Relaxed point defects in InGaSnO5 (P2/m)

Each is one defect in a periodic cell, named by the atoms that it adds and removes. Nearby atoms may have rearranged, and its site needn't be the most stable one. Unless it was free, the lattice is the bulk crystal's, which may come from another functional.

One interstitial In atom (Ga12In13O60Sn12, charge +1), relaxed in r2SCAN:
97
Lattice="0 -9.6495 0 -10.9106 0 0.0083 1.8767 0 -11.695" pbc="T T T"
Sn -9.036 -6.435 -11.644
O -7.009 -9.629 -11.457
O -7.009 -3.24 -11.456
O -7.065 -6.434 -11.382
In -5.863 -8.027 -10.783
In -5.863 -4.842 -10.782
In -5.899 -1.61 -10.798
O -2.35 -8.047 -10.68
O -2.35 -4.823 -10.68
O -2.313 -1.61 -10.637
O -8.991 -1.609 -10.353
O -9.184 -8.067 -10.32
O -9.185 -4.802 -10.32
Ga -2.878 -9.61 -9.87
O -4.648 -6.435 -9.914
Ga -2.776 -6.435 -9.871
Ga -2.877 -3.259 -9.87
O -4.703 -3.207 -9.914
O -4.704 -0.013 -9.913
In -0.283 -1.608 -9.477
O -6.721 -8.042 -8.672
O -6.721 -4.828 -8.673
O -6.685 -1.61 -8.657
Ga -8.572 -8.037 -8.574
Ga -8.572 -4.834 -8.573
Ga -8.505 -1.611 -8.505
O -1.896 -6.435 -8.233
O -1.928 -3.2 -8.249
O -1.927 -0.022 -8.249
In -5.475 -9.642 -7.791
O -9.123 -6.435 -7.766
In -5.463 -6.435 -7.81
In -5.475 -3.227 -7.792
O -9.085 -9.641 -7.733
O -9.082 -3.229 -7.731
O -4.147 -8.047 -7.498
O -4.147 -4.823 -7.499
O -4.177 -1.61 -7.449
Sn -2.226 -8.029 -6.903
Sn -2.226 -4.84 -6.903
Sn -2.28 -1.61 -6.834
O -0.207 -8.048 -6.394
O -0.206 -4.82 -6.394
O -0.232 -1.61 -6.352
O -6.552 -6.435 -6.01
O -6.551 -3.218 -5.993
O -6.552 -0.001 -5.993
Sn -9.941 -9.646 -5.804
Sn -9.946 -6.435 -5.827
Sn -9.941 -3.223 -5.803
O -2.451 -9.629 -5.629
O -2.45 -6.434 -5.628
O -2.451 -3.24 -5.629
O -8.778 -1.61 -5.253
O -8.781 -8.036 -5.243
O -8.782 -4.833 -5.242
Sn -6.76 -8.036 -4.728
Sn -6.76 -4.832 -4.728
Sn -6.754 -1.61 -4.722
O -4.808 -8.032 -4.244
O -4.808 -4.836 -4.244
O -4.798 -1.609 -4.242
O 0.121 -9.643 -3.892
O 0.106 -6.434 -3.907
O 0.122 -3.226 -3.891
In -3.551 -9.636 -3.833
In -3.532 -6.434 -3.807
In -3.551 -3.232 -3.832
O -7.049 -6.433 -3.402
O -7.052 -3.217 -3.402
O -7.052 -0.001 -3.402
Ga -0.43 -8.035 -3.099
Ga -0.43 -4.834 -3.099
Ga -0.419 -1.61 -3.117
O -2.276 -1.61 -2.985
O -2.28 -8.057 -2.945
O -2.28 -4.81 -2.944
Ga -6.245 -9.644 -1.733
O -4.354 -9.639 -1.72
Ga -6.21 -6.434 -1.743
O -4.334 -6.434 -1.711
Ga -6.245 -3.224 -1.733
O -4.354 -3.23 -1.72
O 0.163 -1.61 -1.364
O 0.144 -8.028 -1.342
O 0.144 -4.842 -1.342
O -6.653 -8.035 -0.937
O -6.653 -4.833 -0.937
O -6.629 -1.61 -0.922
In -3.171 -1.609 -0.947
In -3.131 -8.057 -0.831
In -3.131 -4.812 -0.83
O -1.974 -6.435 -0.226
O -1.971 -3.152 -0.105
O -1.971 -0.068 -0.107
Sn -10.847 -9.632 -0.035
Sn -10.848 -3.237 -0.034

One interstitial In atom (Ga12In13O60Sn12, charge +2, atomic moments summing to 0.8 μB), loosely relaxed in r2SCAN:
97
Lattice="0 -9.6495 0 -10.9106 0 0.0083 1.8767 0 -11.695" pbc="T T T"
Sn 1.862 -9.62 -11.667
Sn 1.861 -3.25 -11.666
O -0.177 -3.109 -11.674
O -0.176 -0.112 -11.677
Sn 1.82 -6.435 -11.602
O -7.116 -6.435 -11.368
O -7.097 -3.209 -11.374
O -7.096 -0.011 -11.374
In -5.914 -8.031 -10.79
In -5.913 -4.839 -10.789
In -5.897 -1.611 -10.816
O -2.397 -8.042 -10.689
O -2.397 -4.831 -10.69
O -2.342 -1.611 -10.635
O -9.225 -8.059 -10.263
O -9.225 -4.811 -10.263
O -9.234 -1.609 -10.169
Ga -2.912 -9.588 -9.854
O -4.682 -6.435 -9.939
Ga -2.805 -6.436 -9.865
Ga -2.911 -3.285 -9.855
O -4.727 -3.208 -9.949
O -4.728 -0.013 -9.949
In -0.406 -1.608 -9.644
O -6.707 -8.046 -8.655
O -6.707 -4.824 -8.655
O -6.667 -1.61 -8.657
Ga -8.559 -8.037 -8.532
Ga -8.558 -4.833 -8.532
Ga -8.46 -1.611 -8.412
O -1.825 -6.434 -8.267
O -1.751 -3.119 -8.347
O -1.749 -0.101 -8.348
In -5.445 -9.641 -7.81
In -5.408 -6.435 -7.836
In -5.445 -3.228 -7.81
O -9.095 -6.435 -7.722
O -9.106 -3.218 -7.714
O -9.108 -0.002 -7.716
O -4.037 -8.074 -7.644
O -4.037 -4.797 -7.643
O -4.102 -1.61 -7.553
Sn -2.153 -8.021 -6.933
Sn -2.153 -4.846 -6.933
Sn -2.226 -1.609 -6.862
O -0.172 -8.045 -6.357
O -0.172 -4.822 -6.356
O -0.192 -1.609 -6.353
O -6.492 -6.435 -6.043
O -6.516 -3.215 -6.022
O -6.517 -0.005 -6.023
Sn -9.908 -6.434 -5.787
Sn -9.916 -3.22 -5.762
Sn -9.916 0.001 -5.762
O -2.425 -9.624 -5.684
O -2.44 -6.433 -5.661
O -2.425 -3.244 -5.684
O -8.746 -8.04 -5.222
O -8.746 -4.828 -5.222
O -8.743 -1.61 -5.236
Sn -6.721 -8.037 -4.756
Sn -6.721 -4.832 -4.756
Sn -6.711 -1.609 -4.743
O -4.763 -8.034 -4.315
O -4.763 -4.833 -4.315
O -4.747 -1.609 -4.288
In -3.52 -9.629 -3.867
O 0.133 -6.434 -3.861
In -3.519 -3.238 -3.867
In -3.517 -6.434 -3.823
O 0.142 -3.219 -3.845
O 0.142 0 -3.845
O -7.016 -6.434 -3.438
O -7.019 -3.217 -3.437
O -7.019 -0.001 -3.436
Ga -0.422 -8.035 -3.065
Ga -0.422 -4.834 -3.065
Ga -0.4 -1.61 -3.058
O -2.266 -1.609 -2.975
O -2.279 -8.065 -2.937
O -2.279 -4.802 -2.935
Ga -6.269 -9.637 -1.751
Ga -6.269 -3.231 -1.751
O -4.372 -9.629 -1.745
Ga -6.25 -6.434 -1.748
O -4.372 -6.434 -1.738
O -4.373 -3.239 -1.745
O 0.074 -8.041 -1.285
O 0.074 -4.829 -1.285
O 0.091 -1.61 -1.269
O -6.72 -8.039 -0.958
O -6.721 -4.829 -0.958
O -6.661 -1.609 -0.954
In -3.226 -1.61 -0.999
In -3.178 -8.055 -0.829
In -3.178 -4.814 -0.829
O -2.027 -6.435 -0.21

O in place of one Ga atom (Ga11In12O61Sn12, charge +1), loosely relaxed in r2SCAN:
96
Lattice="0 -9.6495 0 -10.9106 0 0.0083 1.8767 0 -11.695" pbc="T T T"
O -7.046 -9.634 -11.401
O -7.049 -6.453 -11.397
O -7.026 -3.218 -11.418
In -5.789 -8.044 -10.932
In -5.855 -4.825 -10.791
In -5.855 -1.613 -10.79
O -2.376 -8.044 -10.734
O -2.358 -4.834 -10.714
O -2.358 -1.604 -10.713
O -9.144 -4.814 -10.374
O -9.143 -1.622 -10.373
O -9.022 -8.047 -10.04
O -4.692 -9.615 -9.903
Ga -2.792 -9.648 -9.91
O -4.691 -6.47 -9.903
Ga -2.79 -6.439 -9.911
O -4.653 -3.22 -9.923
Ga -2.774 -3.219 -9.901
O -7.002 -8.05 -8.88
O -8.424 -8.048 -8.818
O -6.733 -4.845 -8.694
O -6.733 -1.592 -8.693
Ga -8.605 -4.818 -8.594
Ga -8.603 -1.622 -8.593
O -1.991 -9.641 -8.243
O -1.991 -6.444 -8.242
O -1.935 -3.22 -8.245
In -5.465 -6.377 -7.796
O -9.135 -3.218 -7.783
In -5.498 -3.218 -7.828
In -5.465 -0.058 -7.794
O -9.307 -6.243 -7.742
O -9.305 -0.189 -7.747
O -4.285 -8.042 -7.46
O -4.187 -1.638 -7.455
O -4.189 -4.798 -7.443
Sn -2.277 -8.042 -6.925
Sn -2.249 -4.819 -6.915
Sn -2.249 -1.617 -6.917
O -0.276 -8.043 -6.342
O -0.264 -4.814 -6.341
O -0.263 -1.619 -6.347
O -6.592 -6.435 -6.048
O -6.581 -3.218 -6.03
O -6.592 -0.001 -6.048
Sn -9.968 -9.639 -5.845
Sn -9.967 -6.445 -5.845
Sn -9.953 -3.217 -5.848
O -2.517 -9.646 -5.67
O -2.515 -6.438 -5.668
O -2.485 -3.216 -5.644
O -8.805 -8.042 -5.256
O -8.815 -4.821 -5.231
O -8.813 -1.613 -5.235
Sn -6.792 -8.042 -4.771
Sn -6.799 -4.82 -4.756
Sn -6.798 -1.615 -4.755
O -4.851 -8.042 -4.212
O -4.85 -4.834 -4.231
O -4.848 -1.601 -4.238
O 0.11 -9.642 -3.891
O 0.11 -6.443 -3.892
O 0.099 -3.217 -3.927
In -3.549 -6.435 -3.848
In -3.571 -3.217 -3.843
In -3.55 -0.001 -3.849
O -7.084 -6.43 -3.446
O -7.077 -3.216 -3.42
O -7.083 -0.004 -3.446
Ga -0.428 -8.042 -3.092
Ga -0.439 -4.819 -3.147
Ga -0.44 -1.616 -3.145
O -2.281 -8.042 -2.97
O -2.29 -4.83 -2.989
O -2.292 -1.604 -2.989
Ga -6.208 -6.412 -1.817
Ga -6.248 -3.217 -1.76
Ga -6.208 -0.022 -1.816
O -4.336 -6.427 -1.741
O -4.369 -3.217 -1.742
O -4.336 -0.008 -1.74
O 0.202 -4.799 -1.404
O 0.201 -1.637 -1.403
O 0.175 -8.042 -1.29
O -6.635 -8.041 -1.044
O -6.672 -4.839 -0.964
O -6.669 -1.596 -0.961
In -3.142 -8.042 -0.881
In -3.144 -4.825 -0.876
In -3.143 -1.609 -0.875
O -1.948 -3.218 -0.304
O -1.926 -9.631 -0.231
O -1.927 -6.453 -0.23
Sn -10.864 -6.347 -0.072
Sn -10.863 -0.087 -0.069
Sn -10.879 -3.218 -0.017

O in place of one Ga atom (Ga11In12O61Sn12, charge -1), loosely relaxed in r2SCAN:
96
Lattice="0 -9.6495 0 -10.9106 0 0.0083 1.8767 0 -11.695" pbc="T T T"
O -6.95 -0.01 -11.579
O -6.975 -6.425 -11.522
O -6.982 -3.216 -11.513
In -5.784 -8.044 -10.933
In -5.849 -4.819 -10.806
In -5.851 -1.61 -10.811
O -2.315 -8.04 -10.694
O -2.301 -4.824 -10.682
O -2.285 -1.607 -10.68
O -9.091 -4.8 -10.381
O -9.08 -1.607 -10.393
O -8.902 -8.082 -10.327
O -4.639 -9.647 -9.952
O -4.653 -6.441 -9.941
Ga -2.775 -6.431 -9.898
O -4.639 -3.211 -9.936
Ga -2.766 -3.213 -9.897
Ga -2.766 -0.002 -9.899
O -8.274 -8.411 -9.075
O -6.761 -8.043 -8.946
O -6.754 -4.801 -8.722
O -6.761 -1.604 -8.72
Ga -8.64 -4.843 -8.565
Ga -8.646 -1.575 -8.576
O -1.997 -9.646 -8.214
O -1.992 -6.433 -8.219
O -1.976 -3.21 -8.216
In -5.558 -6.403 -7.852
In -5.538 -0.01 -7.861
O -9.173 -3.211 -7.779
In -5.517 -3.208 -7.835
O -9.245 -6.291 -7.73
O -9.368 -0.203 -7.698
O -4.296 -8.027 -7.465
O -4.242 -4.822 -7.458
O -4.242 -1.599 -7.452
Sn -2.319 -8.036 -6.908
Sn -2.309 -4.819 -6.894
Sn -2.312 -1.608 -6.885
O -0.34 -8.036 -6.287
O -0.336 -4.796 -6.285
O -0.362 -1.641 -6.224
O -6.572 -9.648 -6.022
O -6.568 -6.427 -6.01
O -6.564 -3.213 -6.002
Sn 0.933 -6.435 -5.921
Sn 0.916 -3.213 -5.855
Sn 0.905 0 -5.868
O -2.591 -9.635 -5.651
O -2.59 -6.433 -5.654
O -2.616 -3.219 -5.644
O -8.841 -8.043 -5.227
O -8.834 -4.802 -5.223
O -8.839 -1.627 -5.199
Sn -6.832 -8.039 -4.754
Sn -6.825 -4.818 -4.735
Sn -6.823 -1.606 -4.74
O -4.902 -8.036 -4.125
O -4.895 -4.829 -4.125
O -4.892 -1.598 -4.133
O 0.097 -9.638 -3.898
O 0.105 -6.428 -3.927
O 0.091 -3.221 -3.905
In -3.577 -9.641 -3.817
In -3.573 -6.432 -3.819
In -3.589 -3.215 -3.802
O -7.123 -6.425 -3.42
O -7.101 -3.212 -3.4
O -7.12 -0.001 -3.42
Ga -0.442 -1.609 -3.155
Ga -0.425 -8.022 -3.132
Ga -0.434 -4.83 -3.148
O -2.285 -8.033 -2.983
O -2.291 -4.828 -2.983
O -2.296 -1.602 -2.991
Ga -6.194 -6.409 -1.817
Ga -6.218 -3.216 -1.768
Ga -6.201 -0.017 -1.81
O -4.316 -6.424 -1.705
O -4.335 -3.217 -1.699
O -4.322 -0.001 -1.708
O 0.169 -8.019 -1.355
O 0.177 -4.812 -1.395
O 0.186 -1.625 -1.41
O -6.587 -8.034 -1.035
O -6.619 -4.828 -0.961
O -6.608 -1.604 -0.959
In -3.108 -8.04 -0.861
In -3.104 -4.828 -0.853
In -3.108 -1.601 -0.86
O -1.898 -9.635 -0.253
O -1.926 -3.213 -0.269
O -1.907 -6.449 -0.206
Sn -10.812 -0.041 -0.072
Sn -10.825 -6.377 -0.033
Sn -10.848 -3.209 -0.026

O in place of one Ga atom (Ga11In12O61Sn12, charge -3), loosely relaxed in r2SCAN:
96
Lattice="0 -9.6495 0 -10.9106 0 0.0083 1.8767 0 -11.695" pbc="T T T"
O -6.904 -6.355 -11.639
O -6.909 -3.237 -11.589
In -5.818 -4.818 -10.777
In -5.869 -1.605 -10.789
In -6.056 -8.033 -10.718
O -2.245 -8.029 -10.672
O -2.244 -4.8 -10.669
O -2.242 -1.592 -10.677
O -8.851 -8.056 -10.552
O -8.975 -1.664 -10.546
O -9.059 -4.806 -10.44
Ga -2.787 -9.631 -9.912
O -4.607 -6.395 -9.933
Ga -2.761 -6.419 -9.907
O -4.62 -3.192 -9.898
Ga -2.758 -3.192 -9.907
O -4.633 -0.022 -9.941
O -6.58 -8.016 -8.707
O -6.738 -4.773 -8.719
Ga -8.687 -1.585 -8.709
O -6.786 -1.612 -8.731
Ga -8.621 -4.845 -8.626
O 0.907 -0.293 -8.476
O -2.033 -9.641 -8.215
O -1.983 -6.406 -8.217
O -2 -3.188 -8.214
In -5.563 -9.599 -7.831
In -5.541 -6.447 -7.827
O -9.15 -3.191 -7.814
In -5.534 -3.19 -7.809
O -9.211 -6.266 -7.738
O -8.856 -9.606 -7.48
O -4.265 -4.814 -7.38
O -4.281 -1.572 -7.363
O -4.216 -8.024 -7.303
Sn -2.274 -8.024 -6.891
Sn -2.309 -4.807 -6.896
Sn -2.311 -1.579 -6.895
O -0.277 -8.036 -6.358
O -0.309 -4.769 -6.36
O -0.298 -1.601 -6.313
O -6.588 -6.405 -5.956
O -6.596 -3.196 -5.97
O -6.587 -9.639 -5.946
Sn -9.95 -6.406 -5.939
Sn 0.931 -3.199 -5.889
Sn 0.923 -9.631 -5.825
O -2.497 -9.638 -5.611
O -2.502 -6.404 -5.622
O -2.551 -3.191 -5.642
O -8.841 -4.776 -5.19
O -8.864 -7.998 -5.126
O -8.851 -1.626 -5.15
Sn -6.844 -8.019 -4.708
Sn -6.826 -4.808 -4.704
Sn -6.827 -1.59 -4.697
O -4.897 -8.023 -4.168
O -4.876 -4.801 -4.178
O -4.882 -1.601 -4.165
O 0.039 -9.643 -3.955
O 0.047 -6.403 -4.018
O 0.043 -3.213 -3.957
In -3.601 -9.63 -3.825
In -3.596 -6.421 -3.831
In -3.575 -3.202 -3.823
O -7.095 -3.204 -3.36
O -7.102 -9.634 -3.348
O -7.094 -6.408 -3.349
Ga -0.453 -8.004 -3.207
Ga -0.452 -4.829 -3.176
Ga -0.461 -1.603 -3.167
O -2.312 -8.021 -3.03
O -2.306 -4.817 -3.012
O -2.313 -1.592 -3.016
Ga -6.257 -9.62 -1.683
O -4.35 -9.63 -1.711
Ga -6.238 -6.439 -1.693
O -4.339 -6.43 -1.715
Ga -6.2 -3.205 -1.733
O -4.316 -3.207 -1.723
O 0.232 -8.022 -1.531
O 0.208 -4.852 -1.455
O 0.226 -1.611 -1.475
O -6.611 -8.024 -0.852
In -3.092 -8.035 -0.872
O -6.533 -4.803 -0.904
In -3.1 -4.822 -0.872
O -6.547 -1.612 -0.902
In -3.1 -1.598 -0.876
O -1.881 -3.213 -0.352
O -1.879 -0.002 -0.372
O -1.895 -6.423 -0.326
Sn -10.783 -9.615 -0.091
Sn -10.796 -6.479 -0.051
Sn -10.782 -3.24 -0.135
O -8.763 -0.046 0.002

O in place of one Ga atom (Ga11In12O61Sn12, charge -2, atomic moments summing to 0.9 μB), loosely relaxed in r2SCAN:
96
Lattice="0 -9.6495 0 -10.9106 0 0.0083 1.8767 0 -11.695" pbc="T T T"
O -6.939 -6.374 -11.585
O -6.978 -3.207 -11.451
O -6.957 -0.055 -11.548
In -5.832 -4.818 -10.783
In -5.811 -1.603 -10.798
In -6.009 -8.034 -10.713
O -2.249 -8.029 -10.674
O -2.258 -4.814 -10.686
O -2.259 -1.603 -10.684
O -8.964 -8.017 -10.484
O -9.109 -4.816 -10.393
O -9.132 -1.644 -10.401
Ga -2.752 -9.636 -9.91
O -4.608 -6.399 -9.942
Ga -2.757 -6.424 -9.9
O -4.608 -3.207 -9.909
Ga -2.742 -3.21 -9.911
O -4.602 -0.023 -9.946
O 0.821 -9.217 -8.758
O -6.584 -8.051 -8.701
O -6.734 -4.793 -8.709
Ga -8.552 -1.724 -8.676
O -6.719 -1.631 -8.696
Ga -8.61 -4.914 -8.603
O -1.952 -6.414 -8.22
O -1.981 -3.203 -8.219
O -1.975 -0.003 -8.219
In -5.497 -9.603 -7.843
In -5.539 -6.463 -7.84
O -9.146 -3.244 -7.798
In -5.482 -3.223 -7.811
O -9.266 -0.166 -7.807
O -9.203 -6.324 -7.708
O -4.239 -4.845 -7.385
O -4.25 -1.586 -7.376
O -4.183 -8.024 -7.332
Sn -2.254 -8.027 -6.894
Sn -2.288 -4.819 -6.897
Sn -2.297 -1.593 -6.9
O -0.268 -1.595 -6.374
O -0.27 -8.041 -6.322
O -0.294 -4.774 -6.334
O -6.586 -9.643 -6.001
O -6.574 -6.407 -5.972
O -6.574 -3.204 -5.994
Sn -9.943 -6.403 -5.908
Sn 0.933 -3.204 -5.873
Sn 0.894 -9.626 -5.78
O -2.464 -9.648 -5.618
O -2.475 -6.414 -5.619
O -2.52 -3.198 -5.643
O -8.806 -1.581 -5.311
O -8.83 -8.045 -5.215
O -8.827 -4.772 -5.183
Sn -6.808 -8.029 -4.74
Sn -6.808 -4.81 -4.718
Sn -6.784 -1.589 -4.738
O -4.866 -8.033 -4.199
O -4.866 -4.799 -4.172
O -4.848 -1.599 -4.19
O 0.1 -6.41 -3.969
O 0.093 -3.183 -3.924
O 0.075 -0.002 -3.896
In -3.568 -9.631 -3.831
In -3.581 -6.42 -3.835
In -3.552 -3.205 -3.828
O -7.088 -9.641 -3.392
O -7.092 -6.426 -3.382
O -7.1 -3.186 -3.4
Ga -0.44 -8.002 -3.146
Ga -0.421 -4.816 -3.144
Ga -0.443 -1.601 -3.082
O -2.297 -8.023 -3.02
O -2.282 -4.812 -3.018
O -2.295 -1.594 -2.996
Ga -6.209 -3.205 -1.769
Ga -6.246 -9.619 -1.723
O -4.354 -9.63 -1.728
Ga -6.259 -6.441 -1.712
O -4.362 -6.43 -1.729
O -4.331 -3.205 -1.735
O 0.231 -8.034 -1.462
O 0.209 -4.819 -1.411
O 0.206 -1.6 -1.371
O -6.651 -8.036 -0.886
In -3.112 -8.03 -0.876
O -6.6 -4.798 -0.944
In -3.119 -4.82 -0.887
O -6.593 -1.608 -0.949
In -3.119 -1.596 -0.875
O -1.911 -6.416 -0.359
O -1.918 -9.646 -0.33
O -1.916 -3.212 -0.326
Sn -10.84 -9.602 0.004
Sn -10.827 -6.458 -0.026
Sn -10.836 -3.228 -0.049

O in place of one Sn atom (Ga12In12O61Sn11, charge +2, atomic moments summing to 1.8 μB), loosely relaxed in r2SCAN:
96
Lattice="0 -9.6495 0 -10.9106 0 0.0083 1.8767 0 -11.695" pbc="T T T"
Sn 1.794 -3.273 -11.519
O -7.028 -6.428 -11.382
O -7.114 -3.145 -11.406
O -7.338 -9.458 -11.231
O -8.619 -9.39 -10.786
In -5.893 -4.784 -10.784
O -2.298 -1.591 -10.756
O -2.281 -8.061 -10.746
In -5.766 -7.935 -10.739
O -2.288 -4.814 -10.749
In -5.874 -1.624 -10.742
O -9.005 -8.087 -10.27
O -9.224 -4.979 -10.334
O 1.432 -1.93 -10.133
O -4.693 -9.64 -10.008
O -4.588 -6.378 -9.914
Ga -2.712 -6.418 -9.933
O -4.635 -3.204 -9.945
Ga -2.751 -3.218 -9.936
Ga -2.796 -0.002 -9.938
O -6.676 -8.043 -8.669
O -6.729 -4.828 -8.703
O -6.754 -1.583 -8.718
Ga -8.592 -4.868 -8.589
Ga -8.628 -1.683 -8.57
Ga -8.49 -8.071 -8.387
O -1.914 -6.431 -8.269
O -1.933 -3.219 -8.278
O -1.957 -0.009 -8.293
In -5.433 -6.413 -7.789
In -5.487 -3.217 -7.815
In -5.47 -0.006 -7.784
O -9.125 -6.463 -7.749
O -9.064 -3.296 -7.692
O -9.1 -0.041 -7.747
O -4.177 -8.051 -7.472
O -4.194 -1.611 -7.48
O -4.183 -4.801 -7.437
Sn -2.233 -8.045 -6.96
Sn -2.243 -1.618 -6.965
Sn -2.239 -4.823 -6.939
O -0.227 -8.049 -6.442
O -0.237 -4.825 -6.415
O -0.23 -1.623 -6.413
O -6.59 -9.642 -6.012
O -6.586 -6.441 -6.029
O -6.578 -3.204 -6.022
Sn 0.927 -0.004 -5.857
Sn 0.906 -6.436 -5.828
Sn -9.964 -3.233 -5.836
O -2.469 -6.446 -5.686
O -2.464 -3.207 -5.673
O -2.455 -0.01 -5.697
O -8.819 -8.045 -5.282
O -8.828 -4.844 -5.238
O -8.828 -1.605 -5.25
Sn -6.816 -4.82 -4.765
Sn -6.814 -1.604 -4.75
Sn -6.806 -8.036 -4.742
O -4.87 -4.841 -4.285
O -4.863 -8.041 -4.205
O -4.876 -1.59 -4.211
O 0.031 -9.622 -3.963
In -3.576 -9.643 -3.938
In -3.575 -6.426 -3.91
O 0.029 -6.401 -3.94
In -3.622 -3.233 -3.919
O 0.079 -3.199 -3.912
O -7.09 -9.64 -3.41
O -7.129 -6.427 -3.434
O -7.133 -3.208 -3.434
Ga -0.559 -1.584 -3.298
Ga -0.458 -8.015 -3.098
Ga -0.467 -4.8 -3.089
O -2.335 -8.07 -2.98
O -2.33 -4.826 -3.015
O -2.376 -1.611 -3.033
Ga -6.259 -9.635 -1.764
Ga -6.324 -6.401 -1.774
O -4.439 -6.391 -1.783
Ga -6.336 -3.199 -1.771
O -4.458 -3.246 -1.789
O -4.327 -0.001 -1.666
O -10.665 -7.966 -1.436
O -0.05 -1.434 -1.397
O 0.152 -4.751 -1.341
In -3.262 -7.956 -0.982
O -6.75 -4.803 -0.959
In -3.273 -1.693 -0.979
O -6.688 -8.037 -0.949
In -3.163 -4.841 -0.936
O -6.759 -1.568 -0.948
O -0.915 -0.512 -0.929
O -1.979 -3.189 -0.443
O -1.962 -6.503 -0.309
Sn -10.851 -6.463 -0.144

O in place of one Sn atom (Ga12In12O61Sn11, charge +4), loosely relaxed in r2SCAN:
96
Lattice="0 -9.6495 0 -10.9106 0 0.0083 1.8767 0 -11.695" pbc="T T T"
Sn 1.842 -3.179 -11.659
O -7.116 -3.069 -11.312
O -7.142 -6.501 -11.102
O -2.292 -8.071 -10.745
In -5.708 -7.945 -10.718
In -5.902 -4.806 -10.747
O -2.265 -4.84 -10.74
In -5.687 -1.686 -10.712
O -2.357 -1.61 -10.744
O -8.472 -0.116 -10.669
O -9.188 -4.807 -10.389
O -9.155 -8.623 -10.285
O -9.208 -1.304 -10.221
O -4.682 -9.64 -10.015
O -4.576 -6.378 -9.905
Ga -2.687 -6.436 -9.918
O -4.592 -3.282 -9.908
Ga -2.698 -3.249 -9.913
Ga -2.752 -0.009 -9.909
O -6.675 -8.094 -8.723
O -6.705 -4.814 -8.678
O -6.674 -1.589 -8.725
Ga -8.567 -4.854 -8.638
Ga -8.495 -8.093 -8.468
Ga -8.48 -1.612 -8.404
O -1.904 -3.233 -8.253
O -1.914 -0.012 -8.272
O -1.907 -6.432 -8.249
O -9.127 -6.472 -7.863
In -5.428 -6.427 -7.793
O -9.122 -3.233 -7.832
In -5.427 -3.232 -7.78
In -5.431 -0.004 -7.757
O -9.045 -0.018 -7.677
O -4.142 -8.048 -7.512
O -4.146 -1.612 -7.52
O -4.167 -4.831 -7.37
Sn -2.205 -8.048 -6.94
Sn -2.207 -4.829 -6.919
Sn -2.214 -1.618 -6.945
O -0.197 -4.823 -6.453
O -0.199 -8.051 -6.442
O -0.213 -1.605 -6.383
O -6.569 -6.457 -6.038
O -6.561 -3.201 -6.025
O -6.55 0 -6.001
Sn 0.944 -6.435 -5.88
Sn -9.95 -3.227 -5.875
Sn -9.963 -9.64 -5.807
O -2.438 -6.45 -5.659
O -2.437 -3.212 -5.655
O -2.451 -0.009 -5.676
O -8.795 -8.027 -5.275
O -8.783 -4.833 -5.334
O -8.788 -1.618 -5.301
Sn -6.79 -4.832 -4.777
Sn -6.789 -8.039 -4.734
Sn -6.795 -1.609 -4.733
O -4.832 -4.855 -4.303
O -4.835 -8.038 -4.202
O -4.849 -1.605 -4.213
O 0.057 -6.387 -3.985
In -3.553 -9.644 -3.899
O 0.084 -9.625 -3.926
In -3.529 -6.437 -3.863
In -3.593 -3.243 -3.901
O 0.115 -3.206 -3.947
O -7.086 -9.646 -3.414
O -7.074 -6.421 -3.433
O -7.097 -3.234 -3.44
Ga -0.547 -1.604 -3.34
Ga -0.394 -7.992 -3.105
Ga -0.439 -4.8 -3.145
O -2.297 -4.819 -2.964
O -2.35 -1.622 -3.002
O -2.266 -8.069 -2.936
Ga -6.258 -9.639 -1.769
Ga -6.281 -6.416 -1.764
O -4.443 -3.289 -1.767
Ga -6.329 -3.242 -1.766
O -4.4 -6.426 -1.741
O -4.357 0 -1.697
O -10.428 -7.753 -1.52
O 0.2 -4.68 -1.389
O -0.008 -1.536 -1.422
O -0.581 -0.211 -1.145
In -3.313 -1.702 -0.962
O -6.75 -1.594 -0.959
O -6.762 -8.045 -0.949
In -3.181 -8.019 -0.937
In -3.117 -4.857 -0.897
O -6.809 -4.835 -0.94
O -1.714 -0.208 -0.382
O -1.909 -6.511 -0.259
Sn -10.839 -6.361 -0.182
O -1.99 -3.161 -0.248
